Relaxed structures from a DFT study of an adlayer of Al(CH3) on Cu(111)

They can include metastable forms and reference structures, such as a clean host or a free molecule. Learned potentials proposed many of the starting structures, and made any amorphous part.

A slab (Al12C12Cu64H36), relaxed in rev-vdW-DF2 with the first 32 atoms held:
124
Lattice="10.2041 0 0 -5.102 8.837 0 0 0 25" pbc="T T F"
Cu 1.276 0.736 6
Cu 3.826 0.736 6
Cu 6.378 0.736 6
Cu 8.929 0.736 6
Cu 0 2.946 6
Cu 2.551 2.946 6
Cu 5.102 2.946 6
Cu 7.653 2.946 6
Cu -1.276 5.155 6
Cu 1.275 5.155 6
Cu 3.826 5.155 6
Cu 6.378 5.155 6
Cu -2.551 7.364 6
Cu 0 7.364 6
Cu 2.551 7.364 6
Cu 5.102 7.364 6
Cu 0 0 8.083
Cu 2.551 0 8.083
Cu 5.102 0 8.083
Cu 7.653 0 8.083
Cu -1.276 2.209 8.083
Cu 1.275 2.209 8.083
Cu 3.826 2.209 8.083
Cu 6.378 2.209 8.083
Cu -2.551 4.418 8.083
Cu 0 4.418 8.083
Cu 2.551 4.418 8.083
Cu 5.102 4.418 8.083
Cu -3.827 6.628 8.083
Cu -1.276 6.628 8.083
Cu 1.276 6.628 8.083
Cu 3.826 6.628 8.083
Cu -0.027 1.483 10.136
Cu 2.543 1.482 10.146
Cu -1.309 3.703 10.105
Cu 6.322 3.681 10.116
Cu -2.557 5.883 10.066
Cu 5.046 5.916 10.14
Cu -3.857 8.089 10.138
Cu 5.079 1.48 10.207
Cu 7.62 1.458 10.194
Cu 1.271 3.713 10.161
Cu 3.79 3.685 10.171
Cu -0.01 5.922 10.181
Cu 2.515 5.929 10.207
Cu -1.265 8.126 10.153
Cu 1.259 8.116 10.249
Cu 3.819 8.123 10.252
Cu 1.269 0.711 12.15
Cu 6.386 5.216 12.094
Cu -2.515 7.31 12.097
Cu -0.093 3.036 12.158
Cu 7.568 3.03 12.164
Cu 3.757 5.141 12.241
Cu -1.332 5.178 12.209
Cu 8.915 0.827 12.333
Cu 2.461 2.932 12.334
Cu 5.028 2.977 12.288
Cu 1.209 5.153 12.323
Cu 3.722 0.738 12.354
Cu 6.273 0.802 12.387
Cu 5.066 7.303 12.403
Cu -0.045 7.438 12.387
Cu 2.553 7.443 12.389
Al 0.315 1.722 14.124
Al 5.277 4.559 14.101
Al -3.503 8.037 14.086
Al 7.627 1.715 14.282
Al -0.247 5.845 14.284
Al 2.565 5.78 14.3
Al 4.753 1.713 14.436
Al 1.19 8.232 14.581
Al 3.949 8.232 14.617
H -1.612 3.82 15.144
H 2.295 2.344 15.525
C 1.212 2.486 15.685
C 8.172 2.966 15.688
H 1.031 3.564 15.7
H 6.984 5.285 15.826
H -1.616 8.178 15.779
C 5.9 5.152 15.856
C -2.714 8.154 15.866
H 5.439 6.124 16.064
H 3.302 4.193 16.227
C 2.844 5.189 16.18
H 2.084 0.271 16.324
H 7.355 3.342 16.297
C -0.56 5.613 16.256
H -1.26 2.563 16.351
H -2.981 7.333 16.538
H -0.282 4.624 16.636
H -1.594 5.804 16.566
H 0.94 2.077 16.663
H 5.642 4.481 16.687
H 1.899 5.147 16.734
H 3.503 5.891 16.701
H 0.087 6.348 16.751
Al 4.563 1.757 17.187
Al 4.727 8.36 17.278
Al 1.009 8.612 17.25
H 7.589 1.556 17.777
H 6.469 2.842 17.922
C 6.539 1.748 18.04
H -1.05 7.604 18.025
H 3.142 0.217 18.176
H -0.544 2.126 18.171
C -0.926 8.68 18.215
H 2.54 2.97 18.312
H 4.953 5.908 18.383
H 2.891 7.097 18.442
C -0.273 1.11 18.484
C 3.624 2.912 18.488
H 4.007 3.942 18.509
H -3.743 6.831 18.471
C 5.362 6.917 18.512
C 1.882 7.484 18.631
H 0.772 1.139 18.845
H 1.255 6.59 18.786
H 6.42 1.55 19.118
H -0.588 8.811 19.257
H 9.318 0.851 19.365
H 3.784 2.477 19.489
H 5.103 7.261 19.528
H 1.913 8.04 19.583

A slab (Al12C12Cu64H36), relaxed in rev-vdW-DF2 with the first 32 atoms held:
124
Lattice="10.2041 0 0 -5.102 8.837 0 0 0 25" pbc="T T F"
Cu 1.276 0.736 6
Cu 3.826 0.736 6
Cu 6.378 0.736 6
Cu 8.929 0.736 6
Cu 0 2.946 6
Cu 2.551 2.946 6
Cu 5.102 2.946 6
Cu 7.653 2.946 6
Cu -1.276 5.155 6
Cu 1.275 5.155 6
Cu 3.826 5.155 6
Cu 6.378 5.155 6
Cu -2.551 7.364 6
Cu 0 7.364 6
Cu 2.551 7.364 6
Cu 5.102 7.364 6
Cu 0 0 8.083
Cu 2.551 0 8.083
Cu 5.102 0 8.083
Cu 7.653 0 8.083
Cu -1.276 2.209 8.083
Cu 1.275 2.209 8.083
Cu 3.826 2.209 8.083
Cu 6.378 2.209 8.083
Cu -2.551 4.418 8.083
Cu 0 4.418 8.083
Cu 2.551 4.418 8.083
Cu 5.102 4.418 8.083
Cu -3.827 6.628 8.083
Cu -1.276 6.628 8.083
Cu 1.276 6.628 8.083
Cu 3.826 6.628 8.083
Cu -0.047 1.5 10.115
Cu -1.304 3.727 10.121
Cu 1.252 3.708 10.15
Cu -3.841 8.064 10.077
Cu 2.541 1.472 10.151
Cu 5.083 1.484 10.179
Cu 7.655 1.499 10.227
Cu 3.794 3.688 10.16
Cu 6.338 3.702 10.165
Cu -2.585 5.877 10.178
Cu 0.007 5.928 10.184
Cu 2.536 5.906 10.181
Cu 5.082 5.867 10.166
Cu -1.267 8.113 10.187
Cu 1.275 8.13 10.19
Cu 3.813 8.134 10.175
Cu 1.145 0.658 12.049
Cu -0.077 2.961 12.147
Cu 2.446 2.924 12.242
Cu 5.059 2.977 12.244
Cu 7.592 3.162 12.189
Cu -1.262 5.243 12.227
Cu 5.085 7.306 12.157
Cu -2.577 7.379 12.16
Cu 6.332 0.825 12.274
Cu 3.797 5.165 12.275
Cu 2.549 7.366 12.255
Cu 3.751 0.768 12.358
Cu 1.255 5.165 12.36
Cu 0.018 7.436 12.385
Cu 8.694 1.228 13.393
Cu 6.234 5.071 13.476
Al 1.024 1.923 14.071
Al -3.797 8.085 14.143
Al 3.742 3.613 14.187
Al -1.197 3.778 14.224
Al 6.481 2.502 14.252
Al -1.563 6.569 14.261
Al 4.032 6.58 14.329
Al 1.89 8.477 14.282
Al 9.6 0.314 15.543
Al 6.538 5.962 15.74
H -0.114 8.754 15.7
H 2.183 5.582 15.909
H 0.708 7.105 15.918
H 3.397 1.864 15.98
C 3.33 2.962 16.011
C 0.807 8.201 15.953
C 3.146 6.08 16.105
C -0.653 3.788 16.154
C 6.466 2.419 16.253
H 2.308 3.225 16.327
H 0.259 4.392 16.277
H 7.404 1.99 16.628
H -0.44 2.793 16.573
H 5.635 1.835 16.663
H 6.384 3.428 16.678
H 3.751 5.391 16.703
H 2.953 6.956 16.738
H 4.012 3.318 16.796
H -1.429 4.239 16.79
H 1.254 8.537 16.897
Al -1.195 7.228 16.98
H 2.188 0.456 17.174
C 9.425 0.334 17.526
C 6.3 5.727 17.706
C -2.131 8.8 17.761
H 8.42 0.619 17.875
H 5.42 5.093 17.901
H 4.542 8.171 17.93
H 3.767 0.698 17.985
H -0.064 1.037 17.981
H 0.65 5.686 18.081
H 7.155 5.24 18.198
H 6.122 6.692 18.205
C -0.245 6.238 18.398
H -2.57 8.421 18.7
H 1.23 2.859 18.755
H 2.631 3.939 18.901
H -0.886 5.531 18.947
H 5.482 2.345 19.137
H 0.08 7.007 19.124
C 2.044 3.171 19.43
H 5.593 0.782 19.986
C 5.105 1.772 20.001
Al 3.132 1.655 20.071
H 1.554 3.671 20.285
H 1.249 0.081 20.935
H 5.481 2.287 20.903
C 2.29 0.3 21.227
H -2.26 8.184 21.248
H 2.25 0.66 22.27

A slab (Al12C12Cu64H36), relaxed in rev-vdW-DF2 with the first 32 atoms held:
124
Lattice="10.2041 0 0 -5.102 8.837 0 0 0 25" pbc="T T F"
Cu 1.276 0.736 6
Cu 3.826 0.736 6
Cu 6.378 0.736 6
Cu 8.929 0.736 6
Cu 0 2.946 6
Cu 2.551 2.946 6
Cu 5.102 2.946 6
Cu 7.653 2.946 6
Cu -1.276 5.155 6
Cu 1.275 5.155 6
Cu 3.826 5.155 6
Cu 6.378 5.155 6
Cu -2.551 7.364 6
Cu 0 7.364 6
Cu 2.551 7.364 6
Cu 5.102 7.364 6
Cu 0 0 8.083
Cu 2.551 0 8.083
Cu 5.102 0 8.083
Cu 7.653 0 8.083
Cu -1.276 2.209 8.083
Cu 1.275 2.209 8.083
Cu 3.826 2.209 8.083
Cu 6.378 2.209 8.083
Cu -2.551 4.418 8.083
Cu 0 4.418 8.083
Cu 2.551 4.418 8.083
Cu 5.102 4.418 8.083
Cu -3.827 6.628 8.083
Cu -1.276 6.628 8.083
Cu 1.276 6.628 8.083
Cu 3.826 6.628 8.083
Cu 5.099 1.445 10.113
Cu 7.622 1.482 10.146
Cu 3.757 3.718 10.105
Cu 6.387 3.702 10.099
Cu -3.855 8.125 10.13
Cu -0.003 1.501 10.176
Cu 2.522 1.462 10.17
Cu -1.281 3.681 10.21
Cu 1.239 3.686 10.17
Cu -2.565 5.891 10.15
Cu -0.029 5.904 10.213
Cu 2.547 5.933 10.187
Cu 5.096 5.9 10.168
Cu -1.263 8.105 10.151
Cu 1.29 8.083 10.23
Cu 3.812 8.096 10.206
Cu 5.038 2.981 12.002
Cu 8.889 0.831 12.187
Cu 2.474 2.898 12.236
Cu 1.309 5.165 12.205
Cu -2.579 7.443 12.166
Cu 6.343 0.728 12.296
Al 3.793 0.764 12.314
Cu 7.588 2.961 12.262
Cu 6.335 5.119 12.262
Cu -1.355 5.184 12.317
Cu 3.832 5.173 12.254
Cu 5.174 7.331 12.289
Cu 1.192 0.741 12.423
Cu -0.012 2.968 12.445
Cu -0.048 7.398 12.369
Cu 2.638 7.393 12.546
Al 6.02 2.347 14.118
Cu 3.889 3.482 14.125
Al -2.738 6.213 14.209
Al 4.27 8.484 14.197
Al 0.079 5.788 14.315
Al -1.475 3.522 14.377
Al 1.2 8.285 14.438
Al 2.832 5.777 14.521
Al 1.409 3.357 14.575
H 2.132 0.43 15.294
H -1.442 8.387 15.415
C 3.044 0.325 15.902
H -0.168 1.272 16.003
C -3.421 6.108 16.05
C 9.709 0.229 16.051
Al 4.009 2.05 16.1
H 6.138 5.223 16.145
C 8.053 3.214 16.251
H -4.02 6.988 16.291
H 6.961 3.291 16.38
C 1.219 8.669 16.407
C 3.373 5.921 16.479
H -4.791 8.515 16.547
C 1.282 3.079 16.594
H 8.811 0.177 16.68
H 6.682 0.832 16.687
H 8.368 2.247 16.654
H 3.926 6.848 16.674
H 3.984 5.064 16.789
H -2.605 6.036 16.782
H 0.216 8.528 16.832
H -1.719 4.009 16.88
H 1.865 7.943 16.92
H -2.343 8.779 16.898
H 1.53 2.079 16.976
H 0.271 3.311 16.957
H 2.419 5.916 17.034
H 1.951 3.808 17.075
H 0.146 5.872 17.5
C 4.559 2.584 17.921
H 5.127 3.524 17.986
H 5.194 1.79 18.348
H -0.947 7.052 18.265
C -0.307 6.176 18.46
H 3.678 2.674 18.578
H -0.976 5.355 18.779
H 6.03 6.89 18.937
Al 3.446 7.017 19.232
H 5.393 5.3 19.422
H 2.649 4.377 19.567
C 5.288 6.386 19.577
Al 0.985 6.541 19.927
C 2.148 4.92 20.385
H 5.558 6.598 20.626
H 1.364 4.228 20.755
H -0.011 8.602 21.142
H 2.871 5.028 21.209
C 0.353 7.611 21.46
H -0.494 7.105 21.955
H 1.125 7.775 22.226

A slab (Cu64), relaxed in rev-vdW-DF2 with the first 32 atoms held:
64
Lattice="10.2041 0 0 -5.102 8.837 0 0 0 25" pbc="T T F"
Cu 1.276 0.736 6
Cu 3.826 0.736 6
Cu 6.378 0.736 6
Cu 8.929 0.736 6
Cu 0 2.946 6
Cu 2.551 2.946 6
Cu 5.102 2.946 6
Cu 7.653 2.946 6
Cu -1.276 5.155 6
Cu 1.275 5.155 6
Cu 3.826 5.155 6
Cu 6.378 5.155 6
Cu -2.551 7.364 6
Cu 0 7.364 6
Cu 2.551 7.364 6
Cu 5.102 7.364 6
Cu 0 0 8.083
Cu 2.551 0 8.083
Cu 5.102 0 8.083
Cu 7.653 0 8.083
Cu -1.276 2.209 8.083
Cu 1.275 2.209 8.083
Cu 3.826 2.209 8.083
Cu 6.378 2.209 8.083
Cu -2.551 4.418 8.083
Cu 0 4.418 8.083
Cu 2.551 4.418 8.083
Cu 5.102 4.418 8.083
Cu -3.827 6.628 8.083
Cu -1.276 6.628 8.083
Cu 1.276 6.628 8.083
Cu 3.826 6.628 8.083
Cu -0.033 1.492 10.15
Cu 2.518 1.492 10.15
Cu 5.069 1.492 10.15
Cu 7.62 1.492 10.15
Cu -1.308 3.701 10.15
Cu 1.243 3.701 10.15
Cu 3.794 3.701 10.15
Cu 6.345 3.701 10.15
Cu -2.584 5.91 10.15
Cu -0.033 5.91 10.15
Cu 2.518 5.91 10.15
Cu 5.069 5.91 10.15
Cu -3.859 8.12 10.15
Cu -1.308 8.12 10.15
Cu 1.243 8.12 10.15
Cu 3.794 8.12 10.15
Cu 1.236 0.759 12.21
Cu 3.787 0.759 12.21
Cu 6.338 0.76 12.21
Cu 8.889 0.759 12.21
Cu -0.04 2.969 12.21
Cu 2.511 2.969 12.21
Cu 5.063 2.968 12.21
Cu 7.614 2.969 12.21
Cu -1.315 5.178 12.21
Cu 1.236 5.178 12.21
Cu 3.787 5.178 12.21
Cu 6.338 5.178 12.21
Cu -2.591 7.387 12.21
Cu -0.039 7.387 12.21
Cu 2.511 7.387 12.21
Cu 5.062 7.387 12.21
